Relaxed surfaces of HfGePt (F-43m)

Miller indices refer to the conventional cell with roughly a = 6.1 Å. A slab's termination, or an adsorbate's site, needn't be the most stable one. Unless it was free, the lattice is the bulk crystal's, which may come from another functional.

A (111) slab (4 Ge, 4 Hf and 4 Pt atoms), relaxed in r2SCAN+rVV10 with the first 6 atoms held:
12
Lattice="4.3264 0 0 -2.1632 3.7468 0 0 0 27.3637" pbc="T T F"
Ge 2.163 1.249 11.032
Pt 0 0 11.916
Hf 0 2.498 12.799
Ge 0 0 14.565
Pt 0 2.498 15.448
Hf 2.163 1.249 16.331
Ge 0 2.498 7.817
Pt 2.163 1.249 8.416
Hf 0 0 9.234
Ge 0 2.498 18.091
Pt 2.163 1.249 19.019
Hf 0 0 19.776

A (110) slab (7 Ge, 7 Hf and 7 Pt atoms), relaxed in r2SCAN+rVV10:
21
Lattice="4.3264 0 0 0 6.1184 0 0 0 27.9792" pbc="T T F"
Ge 0 2.968 7.519
Hf 0 6.026 7.48
Pt 2.163 1.446 7.626
Hf 2.163 3.093 9.638
Pt 0 4.653 9.678
Ge 2.163 6.118 9.68
Hf 0 0.047 11.831
Pt 2.163 1.562 11.824
Ge 0 3.094 11.829
Ge 2.163 0.036 13.99
Hf 2.163 3.094 13.99
Pt 0 4.631 13.99
Hf 0 0.047 16.148
Pt 2.163 1.562 16.156
Ge 0 3.094 16.151
Hf 2.163 3.093 18.341
Pt 0 4.653 18.302
Ge 2.163 6.118 18.299
Pt 2.163 1.446 20.353
Ge 0 2.968 20.46
Hf 0 6.026 20.499

A (311) slab (8 Ge, 8 Hf and 8 Pt atoms), relaxed in r2SCAN+rVV10 with the first 9 atoms held:
24
Lattice="4.3264 0 0 -2.1632 7.1745 0 0 0 29.2971" pbc="T T F"
Hf 2.163 0.652 12.573
Pt 0 5.218 13.034
Ge 0 2.609 13.496
Hf 2.163 4.566 14.418
Pt 2.163 1.957 14.879
Ge 0 6.522 15.34
Hf 0 1.304 16.263
Pt 2.163 5.87 16.724
Ge 2.163 3.261 17.185
Pt 2.163 0.584 7.695
Ge 0 5.28 8.073
Hf 0 0.023 8.924
Pt 2.163 4.634 9.361
Ge 2.163 2.063 9.77
Hf 0 3.908 10.706
Pt 0 1.301 11.215
Ge 2.163 5.866 11.674
Hf 0 5.243 18.103
Pt 0 2.611 18.549
Ge 0 0.057 19.023
Hf 2.163 2.105 20.062
Pt 0 6.645 20.4
Ge 0 3.891 20.861
Hf 2.163 5.573 21.388

A (100) slab (5 Ge, 5 Hf and 5 Pt atoms), relaxed in r2SCAN+rVV10 with the first 6 atoms held:
15
Lattice="4.3264 0 0 0 4.3264 0 0 0 28.7665" pbc="T T F"
Hf 0 0 12.089
Ge 2.163 2.163 12.089
Pt 0 2.163 13.618
Ge 0 0 15.148
Hf 2.163 2.163 15.148
Pt 2.163 0 16.678
Pt 0 2.163 7.697
Ge 0 0 8.923
Hf 2.163 2.163 9.087
Pt 2.163 0 10.584
Hf 0 0 18.2
Ge 2.163 2.163 18.206
Pt 0 2.163 19.697
Hf 2.163 2.163 21.244
Ge 0 0 21.349

A (111) slab (6 Ge, 6 Hf and 6 Pt atoms), relaxed in r2SCAN+rVV10 with the first 6 atoms held:
18
Lattice="4.3264 0 0 -2.1632 3.7468 0 0 0 34.4287" pbc="T T F"
Ge 0 0 14.565
Pt 0 2.498 15.448
Hf 2.163 1.249 16.331
Ge 0 2.498 18.097
Pt 2.163 1.249 18.981
Hf 0 0 19.864
Ge 0 2.498 7.833
Pt 2.163 1.249 8.435
Hf 0 0 9.244
Ge 2.163 1.249 11.059
Pt 0 0 11.923
Hf 0 2.498 12.794
Ge 2.163 1.249 21.632
Pt 0 0 22.515
Hf 0 2.498 23.409
Ge 0 0 25.161
Pt 0 2.498 26.097
Hf 2.163 1.249 26.856
